CaAgBr4 (I4/mcm)

CaAgBr4 was built from CaAgF4 (I4/mcm; itself a constructed crystal) by replacing F by Br.

Method
VASP relaxed the cell in r2SCAN, with PBE PAW potentials (Ca_sv, Br, Ag), a 520 eV cutoff, Gaussian smearing of 0.1 eV. A copy was also relaxed with PBEsol (GPAW) and the machine-learned potential SevenNet-l3i5.

Computing times, on virtual CPUs of a shared AMD EPYC server
Method | k-points | One run
r2SCAN (VASP) | 7×7×7 | not given
r2SCAN (GPAW) | 7×7×7 | 12 min on 8 CPUs
PBEsol (GPAW) | 7×7×7 | 3.4 min on 8 CPUs
OFR2 (VASP) | 7×7×7 | not given
SevenNet-l3i5 | n/a | under 1 s on 1 CPU
One run is the wall time to compute the 12-atom cell from scratch, at fixed geometry with those k-points, plus any analysis of its bands, orbitals and charges, which differs between methods.

The formation energy's elemental references include the Br2 molecule. The density of states is a broadened average over interpolated bands, and can be 20% or more from the value at the Fermi level itself.

Structure
The crystal is tetragonal, I4/mcm (No. 140), with a = 7.221 Å, c = 13.362 Å. Its sites are Br 16l (0.317, 0.183, 0.1353); Ca 4a (0, 0, 1/4); Ag 4d (0, 1/2, 0).

Properties
Formation energy (eV/atom): r2SCAN gives −1.381, PBEsol gives −1.241, SevenNet-l3i5 gives −1.162
Volume per atom (Å³): r2SCAN gives 29.03, PBEsol gives 27.92, SevenNet-l3i5 gives 30.01
Bulk modulus (GPa): SevenNet-l3i5 gives 26
Density of states within 0.4 eV of E_F (states/eV per atom): r2SCAN gives 0.35, PBEsol gives 0.34

It has no band gap in r2SCAN, and the states at the Fermi level are mainly Br p and Ag d.

Stability
At 0 K, SevenNet-l3i5 finds no imaginary vibration at the zone centre.